Relaxed structures: In0.125Al0.875N/GaN on AlN(0001)

Each layer is strained to the substrate's lattice, and an alloy is one quasirandom cell.

A superlattice of the two layers (Al21Ga24In3N48), relaxed in r2SCAN:
96
Lattice="6.204 0 0 -3.102 5.3728 0 0 0 31.0963" pbc="T T T"
N 0 1.652 0.628
N -1.672 4.551 0.626
N 1.672 4.551 0.626
N 3.102 1.792 0.716
Al 1.541 0.893 1.307
Al 4.664 0.893 1.307
Al 3.102 3.596 1.301
In 0 3.583 1.357
N 1.543 0.898 3.221
N 4.661 0.898 3.221
N 3.102 3.594 3.207
N 0 3.586 3.46
Al 3.102 1.801 3.828
Al 0 1.773 3.912
Al -1.576 4.493 3.895
Al 1.576 4.493 3.895
N 3.102 1.809 5.717
N 0 1.787 5.804
N -1.573 4.49 5.769
N 1.573 4.49 5.769
Al 1.574 0.901 6.367
Al 4.63 0.901 6.367
Al 0 3.611 6.352
Al 3.102 3.582 6.391
N 1.681 0.848 8.225
N 4.523 0.848 8.225
N 0 3.732 8.238
N 3.102 3.578 8.294
Al 3.102 1.792 8.941
Al -1.558 4.503 8.892
Al 1.558 4.503 8.892
In 0 1.791 8.969
N -1.672 4.566 10.78
N 1.672 4.566 10.78
N 3.102 1.795 10.883
N 0 1.669 11.056
Al 3.102 3.605 11.487
Al 1.565 0.884 11.558
Al 4.639 0.884 11.558
In 0 3.648 11.601
N 3.102 3.581 13.423
N 1.564 0.871 13.464
N 4.64 0.871 13.464
N 0 3.576 13.694
Al 0 1.751 14.105
Al 3.102 1.786 14.075
Al -1.572 4.474 14.138
Al 1.572 4.474 14.138
N 0 1.763 15.991
N 3.102 1.786 15.969
N -1.567 4.471 16.011
N 1.567 4.471 16.011
Ga 1.555 0.889 16.685
Ga 4.649 0.889 16.685
Ga 0 3.567 16.657
Ga 3.102 3.565 16.7
N 1.554 0.889 18.63
N 4.65 0.889 18.63
N 0 3.572 18.614
N 3.102 3.569 18.639
Ga 0 1.784 19.301
Ga 3.102 1.781 19.315
Ga -1.547 4.468 19.301
Ga 1.547 4.468 19.301
N 0 1.784 21.249
N -1.55 4.47 21.249
N 1.55 4.47 21.249
N 3.102 1.783 21.258
Ga 1.549 0.886 21.928
Ga 4.655 0.887 21.928
Ga 0 3.574 21.927
Ga 3.102 3.576 21.926
N 1.549 0.89 23.875
N 4.655 0.89 23.875
N 0 3.577 23.874
N 3.102 3.58 23.874
Ga 3.102 1.787 24.544
Ga 0 1.788 24.554
Ga -1.55 4.472 24.554
Ga 1.55 4.472 24.554
N 0 1.791 26.503
N 3.102 1.789 26.486
N -1.549 4.473 26.503
N 1.549 4.473 26.503
Ga 1.556 0.896 27.169
Ga 4.648 0.896 27.169
Ga 0 3.58 27.192
Ga 3.102 3.574 27.17
N 1.562 0.901 29.111
N 4.642 0.901 29.111
N 3.102 3.57 29.113
N 0 3.582 29.152
Ga 0 1.771 29.79
Ga 3.102 1.79 29.828
Ga -1.567 4.488 29.791
Ga 1.567 4.488 29.791
